Relaxed surfaces of CuPtCo2 (R-3m)

Miller indices refer to the conventional cell with roughly a = 5.2 Å, c = 74.9 Å. A slab's termination, or an adsorbate's site, needn't be the most stable one. Unless it was free, the lattice is the bulk crystal's, which may come from another functional.

A (0001) slab (24 Co, 12 Cu and 12 Pt atoms, net moment 49.4 μB), relaxed in r2SCAN:
48
Lattice="5.2031 0 0 -2.6016 4.506 0 0 0 37.1171" pbc="T T F"
Pt 0 0 7.146
Cu 2.602 0.012 7.16
Cu 1.311 2.247 7.16
Cu 3.892 2.247 7.16
Cu 1.294 0.747 9.236
Cu 3.909 0.747 9.236
Cu 2.602 3.011 9.236
Pt 0 3.004 9.348
Pt 2.602 1.502 11.346
Co 0 1.406 11.412
Co -1.384 3.803 11.412
Co 1.384 3.803 11.412
Co 1.23 0.71 13.403
Co 3.973 0.71 13.403
Pt 0 3.004 13.444
Co 2.602 3.086 13.403
Co 0 1.406 15.483
Pt 2.602 1.502 15.464
Co -1.384 3.803 15.483
Co 1.384 3.803 15.483
Co 1.225 0.707 17.53
Co 3.978 0.707 17.53
Pt 0 3.004 17.534
Co 2.602 3.091 17.53
Co 0 1.415 19.587
Pt 2.602 1.502 19.583
Co -1.376 3.799 19.587
Co 1.376 3.799 19.587
Co 1.217 0.703 21.634
Co 3.986 0.703 21.634
Co 2.602 3.1 21.634
Pt 0 3.004 21.653
Co 0 1.42 23.714
Pt 2.602 1.502 23.673
Co -1.372 3.796 23.714
Co 1.372 3.796 23.714
Co 1.218 0.703 25.705
Co 3.985 0.703 25.705
Co 2.602 3.1 25.705
Pt 0 3.004 25.771
Pt 2.602 1.502 27.77
Cu 0 1.495 27.881
Cu -1.307 3.759 27.881
Cu 1.307 3.759 27.881
Pt 0 0 29.972
Cu -1.291 2.259 29.957
Cu 1.291 2.259 29.957
Cu 0 4.494 29.957

A (0001) slab with C added as an adsorbate (1 C, 24 Co, 12 Cu and 12 Pt atoms, net moment 48.7 μB), relaxed in r2SCAN with the first 40 atoms held:
49
Lattice="5.2031 0 0 -2.6016 4.506 0 0 0 37.1171" pbc="T T F"
Pt 0 0 5.896
Cu 2.602 0.012 5.91
Cu 1.311 2.247 5.91
Cu 3.892 2.247 5.91
Cu 1.294 0.747 7.986
Cu 3.909 0.747 7.986
Cu 2.602 3.011 7.986
Pt 0 3.004 8.098
Pt 2.602 1.502 10.096
Co 0 1.406 10.162
Co -1.384 3.803 10.162
Co 1.384 3.803 10.162
Co 1.23 0.71 12.153
Co 3.973 0.71 12.153
Pt 0 3.004 12.194
Co 2.602 3.086 12.153
Co 0 1.406 14.233
Pt 2.602 1.502 14.214
Co -1.384 3.803 14.233
Co 1.384 3.803 14.233
Co 1.225 0.707 16.28
Co 3.978 0.707 16.28
Pt 0 3.004 16.284
Co 2.602 3.091 16.28
Co 0 1.415 18.337
Pt 2.602 1.502 18.333
Co -1.376 3.799 18.337
Co 1.376 3.799 18.337
Co 1.217 0.703 20.384
Co 3.986 0.703 20.384
Pt 0 3.004 20.403
Co 2.602 3.1 20.384
Pt 2.602 1.502 22.423
Co 0 1.42 22.464
Co -1.372 3.796 22.464
Co 1.372 3.796 22.464
Co 1.218 0.703 24.455
Co 3.985 0.703 24.455
Pt 0 3.004 24.521
Co 2.602 3.1 24.455
Pt 2.605 1.504 26.522
Cu 0.012 1.493 26.627
Cu -1.303 3.77 26.627
Cu 1.301 3.755 26.647
Cu -1.221 2.299 28.677
Cu 2.746 0.041 28.814
Pt 0.095 0.055 28.78
Cu 1.409 2.357 28.814
C 1.364 0.787 29.89

A (0001) slab with CH3 added as an adsorbate (1 C, 24 Co, 12 Cu, 3 H and 12 Pt atoms, net moment 48.8 μB), relaxed in r2SCAN with the first 40 atoms held:
52
Lattice="5.2031 0 0 -2.6016 4.506 0 0 0 37.1171" pbc="T T F"
Pt 0 0 5.896
Cu 2.602 0.012 5.91
Cu 1.311 2.247 5.91
Cu 3.892 2.247 5.91
Cu 1.294 0.747 7.986
Cu 3.909 0.747 7.986
Cu 2.602 3.011 7.986
Pt 0 3.004 8.098
Pt 2.602 1.502 10.096
Co 0 1.406 10.162
Co -1.384 3.803 10.162
Co 1.384 3.803 10.162
Co 1.23 0.71 12.153
Co 3.973 0.71 12.153
Pt 0 3.004 12.194
Co 2.602 3.086 12.153
Co 0 1.406 14.233
Pt 2.602 1.502 14.214
Co -1.384 3.803 14.233
Co 1.384 3.803 14.233
Co 1.225 0.707 16.28
Co 3.978 0.707 16.28
Pt 0 3.004 16.284
Co 2.602 3.091 16.28
Co 0 1.415 18.337
Pt 2.602 1.502 18.333
Co -1.376 3.799 18.337
Co 1.376 3.799 18.337
Co 1.217 0.703 20.384
Co 3.986 0.703 20.384
Pt 0 3.004 20.403
Co 2.602 3.1 20.384
Pt 2.602 1.502 22.423
Co 0 1.42 22.464
Co -1.372 3.796 22.464
Co 1.372 3.796 22.464
Co 1.218 0.703 24.455
Co 3.985 0.703 24.455
Pt 0 3.004 24.521
Co 2.602 3.1 24.455
Pt 2.602 1.502 26.529
Cu 0 1.474 26.64
Cu -1.325 3.769 26.64
Cu 1.325 3.769 26.64
Cu -1.29 2.259 28.691
Cu 1.29 2.259 28.691
Cu 0 4.493 28.691
Pt -2.602 4.505 28.871
C 2.602 4.501 30.955
H 0.889 0.508 31.322
H 4.314 0.508 31.322
H 2.602 3.473 31.319
